Relaxed structures: I4/mmm MoSi2(101) on R-3m Ge4As2Te7(0001)

9 cells of MoSi2(101) on 8 of Ge4As2Te7(0001), with [10-1] along [1-210]; the film is strained by −0.3% and −1.9% in the plane and +0.4% along its normal. The learned potential PET-MAD placed the film on the substrate, for up to three pairs of terminations. DFT then relaxed up to 6 Å on each side of the interface, with the rest of the substrate held and the rest of the film rigid, and the same atoms of each slab alone.

The interface (16 As, 32 Ge, 36 Mo, 72 Si and 56 Te atoms), relaxed in r2SCAN+rVV10:
212
Lattice="-8.2846 0 0 4.1423 -14.3493 0 0 0 48" pbc="T T F"
Te -2.07 -10.761 7.279
Te 2.073 -10.761 7.279
Te -4.141 -7.174 7.279
Te 0.001 -7.174 7.279
Te -6.212 -3.586 7.279
Te -2.07 -3.586 7.279
Te -8.283 0.001 7.279
Te -4.141 0.001 7.279
As -4.141 -11.957 8.816
As 0.001 -11.957 8.816
As -2.07 -8.37 8.816
As 2.072 -8.37 8.816
As -4.142 -4.783 8.816
As 0.001 -4.783 8.816
As -6.213 -1.196 8.816
As -2.07 -1.196 8.816
Te -2.067 -13.152 10.652
Te 2.075 -13.152 10.652
Te -4.138 -9.564 10.652
Te 0.004 -9.564 10.652
Te -6.209 -5.977 10.652
Te -2.067 -5.977 10.652
Te -4.138 -2.39 10.652
Te 0.004 -2.39 10.652
Ge -2.071 -10.762 12.316
Ge 2.071 -10.762 12.316
Ge -4.142 -7.175 12.316
Ge 0 -7.175 12.316
Ge -6.213 -3.587 12.316
Ge -2.071 -3.587 12.316
Ge -4.142 0 12.316
Ge 0 0 12.316
Te -4.142 -11.958 14.112
Te 0 -11.958 14.112
Te -2.071 -8.37 14.112
Te 2.071 -8.37 14.112
Te -4.142 -4.783 14.112
Te 0 -4.783 14.112
Te -6.213 -1.196 14.112
Te -2.071 -1.196 14.112
Ge -2.071 -13.153 15.825
Ge 2.071 -13.153 15.825
Ge -4.142 -9.566 15.825
Ge 0 -9.566 15.825
Ge -6.213 -5.979 15.825
Ge -2.071 -5.979 15.825
Ge -4.142 -2.391 15.825
Ge 0 -2.391 15.825
Te -2.071 -10.762 17.585
Te 2.071 -10.762 17.585
Te -4.142 -7.175 17.585
Te 0 -7.175 17.585
Te -6.213 -3.587 17.585
Te -2.071 -3.587 17.585
Te -4.142 0 17.585
Te 0 0 17.585
Ge -4.142 -11.958 19.346
Ge 0 -11.958 19.346
Ge -2.071 -8.37 19.346
Ge 2.071 -8.37 19.346
Ge -4.142 -4.783 19.346
Ge 0 -4.783 19.346
Ge -6.213 -1.196 19.346
Ge -2.071 -1.196 19.346
Te -2.071 -13.153 21.059
Te 2.071 -13.153 21.059
Te -4.142 -9.566 21.059
Te 0 -9.566 21.059
Te -6.213 -5.979 21.059
Te -2.071 -5.979 21.059
Te -4.142 -2.391 21.059
Te 0 -2.391 21.059
Ge -2.071 -10.762 22.855
Ge 2.071 -10.762 22.855
Ge -4.142 -7.175 22.855
Ge 0 -7.175 22.855
Ge -6.213 -3.587 22.855
Ge -2.071 -3.587 22.855
Ge -4.142 0 22.855
Ge 0 0 22.855
Te -4.227 -12.047 24.498
Te -2.113 -8.372 24.487
Te 2.116 -8.427 24.479
Te -4.163 -4.794 24.536
Te 0.024 -4.838 24.466
Te -2.064 -1.243 24.547
Te -6.163 -1.215 24.581
Te -0.086 -11.943 24.654
As -4.106 -2.19 25.987
As -4.155 -9.229 26.111
As -6.147 -5.739 26.191
As -1.861 -12.851 26.419
As 2.057 -13.038 26.51
As -2.144 -6.081 26.52
As 0.001 -9.413 26.62
As 0.062 -2.505 26.747
Te 2.107 -10.672 27.759
Te -6.072 -3.591 27.905
Te -4.121 -7.096 28.056
Te -0.062 -14.185 28.208
Te -1.962 -10.643 28.24
Te -0.098 -7.212 28.28
Te -1.8 -3.884 28.252
Te -0.117 -0.33 28.418
Si -2.767 -8.92 30.23
Si 1.479 -13.713 30.308
Si -2.764 -12.271 30.255
Si 1.471 -10.6 30.265
Si 1.564 -7.426 30.269
Si -2.76 -5.862 30.285
Si -6.827 -4.266 30.261
Si -2.797 -2.475 30.256
Si -6.758 -1.046 30.258
Mo -0.987 -4.199 31.038
Mo -0.963 -13.769 31.128
Mo -0.978 -10.602 31.061
Mo -0.968 -7.404 31.065
Mo -0.972 -1.003 31.1
Mo 3.184 -12.182 31.171
Mo -5.104 -8.999 31.178
Mo -5.105 -5.801 31.172
Mo -5.113 -2.612 31.175
Si -3.347 -10.591 32.042
Si -3.356 -4.192 32.05
Si -3.355 -13.801 32.1
Si 0.763 -12.17 32.096
Si 0.762 -8.991 32.063
Si -3.357 -7.407 32.118
Si 0.759 -5.824 32.073
Si -7.52 -2.611 32.053
Si -3.366 -0.999 32.118
Si 2.561 -13.773 33.044
Si -1.587 -12.17 33.026
Si 2.556 -10.586 33.047
Si -1.581 -9.008 33.009
Si -1.583 -5.792 33.009
Si -5.735 -4.204 33.044
Si -1.582 -2.633 33.012
Si -5.73 -1.028 33.047
Si -5.731 -7.404 33.051
Mo 0.172 -7.4 34.042
Mo 0.173 -4.211 34.045
Mo 0.173 -1.024 34.049
Mo 0.175 -13.777 34.058
Mo -3.96 -12.18 34.058
Mo 0.176 -10.587 34.053
Mo -3.957 -8.997 34.062
Mo -3.96 -5.803 34.055
Mo -3.96 -2.618 34.063
Si -2.2 -13.775 35.044
Si 1.945 -12.182 35.046
Si -2.196 -10.588 35.04
Si 1.943 -8.993 35.042
Si -2.196 -7.399 35.038
Si -6.343 -5.804 35.041
Si -2.196 -4.212 35.038
Si -6.343 -2.618 35.041
Si -2.198 -1.026 35.044
Si 3.727 -13.778 36.027
Si -0.415 -12.183 36.027
Si -4.558 -10.589 36.027
Si -0.415 -8.994 36.027
Si -4.558 -7.4 36.027
Si -0.415 -5.806 36.027
Si -4.558 -4.211 36.027
Si -0.415 -2.617 36.027
Si -4.558 -1.023 36.027
Mo 1.357 -13.778 36.999
Mo -2.785 -12.184 36.999
Mo 1.357 -10.589 36.999
Mo -2.785 -8.995 36.999
Mo 1.357 -7.401 36.999
Mo -2.785 -5.806 36.999
Mo -6.927 -4.212 36.999
Mo -2.785 -2.618 36.999
Mo -6.928 -1.023 36.999
Si -1.022 -13.776 38.025
Si 3.121 -12.182 38.025
Si -1.022 -10.587 38.025
Si -5.164 -8.993 38.025
Si -1.022 -7.398 38.025
Si -5.164 -5.804 38.025
Si -1.022 -4.21 38.025
Si -5.164 -2.615 38.025
Si -1.022 -1.021 38.025
Si -3.391 -13.779 39.005
Si 0.751 -12.184 39.005
Si -3.391 -10.59 39.005
Si 0.751 -8.995 39.005
Si -3.391 -7.401 39.005
Si 0.751 -5.807 39.005
Si -3.391 -4.212 39.005
Si 0.751 -2.618 39.005
Si -3.391 -1.024 39.005
Mo 2.491 -13.779 39.914
Mo -1.651 -12.185 39.914
Mo 2.491 -10.59 39.914
Mo -1.651 -8.996 39.914
Mo -5.794 -7.402 39.914
Mo -1.651 -5.807 39.914
Mo -5.794 -4.213 39.914
Mo -1.651 -2.618 39.914
Mo -5.794 -1.024 39.914
Si 0.107 -13.779 40.835
Si -4.035 -12.184 40.835
Si 0.107 -10.59 40.835
Si -4.035 -8.996 40.835
Si 0.107 -7.401 40.835
Si -4.035 -5.807 40.835
Si 0.107 -4.212 40.835
Si -4.035 -2.618 40.835
Si 0.107 -1.024 40.835

The strained slab of I4/mmm MoSi2(101) alone (36 Mo and 72 Si atoms), relaxed in r2SCAN+rVV10:
108
Lattice="-8.2846 0 0 4.1423 -14.3493 0 0 0 24" pbc="T T F"
Si 1.475 -13.794 6.698
Si -2.668 -12.199 6.698
Si 1.475 -10.605 6.698
Si -2.668 -9.011 6.698
Si 1.475 -7.416 6.698
Si -2.668 -5.822 6.698
Si -6.81 -4.228 6.698
Si -2.668 -2.633 6.698
Si -6.81 -1.039 6.698
Mo -0.934 -13.793 7.603
Mo 3.209 -12.198 7.603
Mo -0.934 -10.604 7.603
Mo -5.076 -9.009 7.603
Mo -0.934 -7.415 7.603
Mo -5.076 -5.821 7.603
Mo -0.934 -4.226 7.603
Mo -5.076 -2.632 7.603
Mo -0.934 -1.038 7.603
Si -3.341 -13.792 8.515
Si 0.801 -12.198 8.515
Si -3.341 -10.603 8.515
Si 0.801 -9.009 8.515
Si -3.341 -7.415 8.515
Si 0.801 -5.82 8.515
Si -3.341 -4.226 8.515
Si -7.483 -2.632 8.515
Si -3.341 -1.037 8.515
Si 2.58 -13.792 9.494
Si -1.562 -12.198 9.494
Si 2.58 -10.604 9.494
Si -1.562 -9.009 9.494
Si -5.704 -7.415 9.494
Si -1.562 -5.82 9.494
Si -5.704 -4.226 9.494
Si -1.562 -2.632 9.494
Si -5.704 -1.037 9.494
Mo 0.209 -13.792 10.525
Mo -3.933 -12.197 10.525
Mo 0.209 -10.603 10.525
Mo -3.933 -9.009 10.525
Mo 0.209 -7.414 10.525
Mo -3.933 -5.82 10.525
Mo 0.209 -4.226 10.525
Mo -3.933 -2.631 10.525
Mo 0.209 -1.037 10.525
Si -2.163 -13.792 11.5
Si 1.979 -12.197 11.5
Si -2.163 -10.603 11.5
Si 1.979 -9.008 11.5
Si -2.163 -7.414 11.5
Si -6.306 -5.82 11.5
Si -2.163 -4.225 11.5
Si -6.306 -2.631 11.5
Si -2.163 -1.037 11.5
Si 3.759 -13.792 12.491
Si -0.384 -12.198 12.491
Si -4.526 -10.603 12.491
Si -0.384 -9.009 12.491
Si -4.526 -7.414 12.491
Si -0.384 -5.82 12.491
Si -4.526 -4.226 12.491
Si -0.384 -2.631 12.491
Si -4.526 -1.037 12.491
Mo 1.389 -13.793 13.462
Mo -2.753 -12.198 13.462
Mo 1.389 -10.604 13.462
Mo -2.754 -9.009 13.462
Mo 1.389 -7.415 13.462
Mo -2.753 -5.821 13.462
Mo -6.896 -4.226 13.462
Mo -2.753 -2.632 13.462
Mo -6.896 -1.038 13.462
Si -0.99 -13.79 14.488
Si 3.152 -12.196 14.488
Si -0.99 -10.602 14.488
Si -5.132 -9.007 14.488
Si -0.99 -7.413 14.488
Si -5.132 -5.818 14.488
Si -0.99 -4.224 14.488
Si -5.132 -2.63 14.488
Si -0.99 -1.035 14.488
Si -3.359 -13.793 15.469
Si 0.783 -12.198 15.469
Si -3.359 -10.604 15.469
Si 0.783 -9.01 15.469
Si -3.359 -7.415 15.469
Si 0.783 -5.821 15.469
Si -3.359 -4.227 15.469
Si -7.502 -2.632 15.469
Si -3.359 -1.038 15.469
Mo 2.523 -13.793 16.377
Mo -1.62 -12.199 16.377
Mo 2.523 -10.605 16.377
Mo -1.62 -9.01 16.377
Mo -5.762 -7.416 16.377
Mo -1.62 -5.821 16.377
Mo -5.762 -4.227 16.377
Mo -1.62 -2.633 16.377
Mo -5.762 -1.038 16.377
Si 0.139 -13.793 17.298
Si -4.003 -12.199 17.298
Si 0.139 -10.604 17.298
Si -4.004 -9.01 17.298
Si 0.139 -7.415 17.298
Si -4.003 -5.821 17.298
Si 0.139 -4.227 17.298
Si -4.003 -2.632 17.298
Si 0.139 -1.038 17.298
